Relaxed structures: Hg0.6875Mg0.3125S0.3125Te0.6875/Hg0.375Cd0.625Se0.625Te0.375 on CdTe(001)

Each layer is strained to the substrate's lattice, and an alloy is one quasirandom cell.

Bulk Hg0.6875Mg0.3125S0.3125Te0.6875, strained in its (001) plane (11 Hg, 5 Mg, 5 S and 11 Te atoms), relaxed in r2SCAN+rVV10:
32
Lattice="9.232 0 0 0 9.232 0 0 0 11.8085" pbc="T T T"
Mg 4.669 0.248 0.363
Mg 8.997 4.617 0.544
Hg 4.738 4.405 0.698
Hg 9.17 0.095 0.786
Te 2.424 0.055 2.007
Te 2.222 4.509 1.982
S 6.993 4.535 2.042
Te 6.791 0.013 2.174
Mg 6.904 2.542 3.47
Hg 2.411 6.864 3.457
Mg 2.354 2.305 3.633
Hg 6.913 6.657 3.622
Te 9.22 2.358 5.031
Te 0.069 6.908 5.089
Te 4.642 2.447 5.18
Te 4.597 6.838 5.234
Hg 9.198 0.052 6.626
Hg 4.594 0.049 6.702
Hg 0.242 4.602 6.718
Mg 4.324 4.613 6.955
Te 6.941 4.61 8.083
S 2.272 4.598 8.312
Te 2.243 9.214 8.301
Te 6.944 9.228 8.279
Hg 7.073 2.384 9.747
Hg 7.164 6.829 9.743
Hg 2.2 2.406 9.777
Hg 2.137 6.77 9.867
S 4.637 2.345 10.95
Te 4.656 6.88 11.116
S 9.221 2.433 11.187
S 9.217 6.84 11.263

A superlattice of the two layers (15 Cd, 24 Hg, 9 Mg, 6 S, 14 Se and 28 Te atoms), relaxed in r2SCAN:
96
Lattice="9.232 0 0 0 9.232 0 0 0 35.4639" pbc="T T T"
Mg 4.71 9.026 0.523
Mg 8.951 4.629 0.645
Hg 9.097 0.01 0.711
Hg 4.738 4.591 0.74
Te 2.372 0.031 2
Te 2.209 4.593 2.007
S 6.968 4.601 2.124
Te 6.815 0.002 2.292
Mg 6.852 2.576 3.499
Mg 2.373 2.317 3.567
Hg 2.333 6.93 3.551
Hg 6.919 6.714 3.731
Te 9.228 2.369 4.964
Te 4.608 2.451 5.179
Te 0.051 6.911 5.201
Te 4.562 6.813 5.272
Hg 9.189 0.126 6.622
Hg 4.583 0.041 6.676
Hg 0.243 4.543 6.716
Mg 4.335 4.587 6.974
Te 6.94 4.603 8.081
Te 2.239 -0.001 8.279
Te 6.931 0.007 8.258
S 2.279 4.589 8.292
Hg 2.206 2.409 9.748
Hg 7.065 2.374 9.733
Hg 7.153 6.84 9.72
Hg 2.138 6.772 9.806
S 4.622 2.355 10.928
S 0.002 2.452 11.148
Te 4.64 6.893 11.082
S 9.229 6.839 11.215
Mg 4.611 0.257 12.119
Mg 9.028 4.628 12.304
Hg 0.026 0.108 12.521
Hg 4.723 4.418 12.478
Te 6.819 0.06 13.801
Te 2.221 4.495 13.776
S 7.015 4.541 13.763
Te 2.44 0.068 13.857
Mg 6.957 2.531 15.161
Hg 6.916 6.764 15.197
Hg 2.408 6.835 15.271
Mg 2.316 2.336 15.481
Te 4.719 2.382 16.848
Te 9.162 2.36 16.849
Te 0.003 6.881 16.789
Te 4.689 6.871 16.917
Cd 4.666 0.04 18.414
Hg 9.202 9.202 18.353
Cd 9.151 4.644 18.5
Cd 4.711 4.593 18.607
Te 2.278 4.635 20.049
Se 6.97 4.634 20.027
Te 2.3 9.216 19.979
Te 6.959 9.23 20.043
Hg 7.024 2.398 21.53
Hg 6.993 6.853 21.546
Cd 2.176 2.286 21.596
Cd 2.279 6.946 21.666
Se 4.648 6.873 22.94
Te 4.629 2.352 23.012
Se 9.208 2.314 23.089
Se 9.221 6.918 23.062
Hg 4.693 9.122 24.367
Hg 9.205 4.627 24.479
Cd 4.647 4.744 24.521
Hg 9.167 9.219 24.535
Se 6.908 4.646 25.922
Se 2.336 4.651 25.86
Se 6.888 9.194 25.929
Te 2.352 9.199 25.952
Cd 6.815 2.303 27.235
Cd 2.429 2.447 27.325
Cd 6.902 6.92 27.34
Cd 2.329 6.783 27.428
Te 9.213 2.347 28.72
Se 9.211 6.872 28.697
Se 4.647 2.339 28.795
Se 4.639 6.886 28.783
Hg 0.11 9.138 30.135
Cd 4.563 9.223 30.124
Cd 4.716 4.622 30.24
Cd 9.119 4.726 30.253
Te 6.948 9.188 31.634
Te 2.295 4.643 31.722
Se 6.922 4.656 31.722
Te 2.322 9.186 31.84
Hg 7.043 2.345 33.1
Hg 6.963 6.898 33.24
Cd 2.165 2.358 33.344
Cd 2.266 6.848 33.459
Te 4.676 2.246 34.658
Se 4.665 6.84 34.7
Se 9.151 2.4 34.767
Se 9.164 6.854 34.79
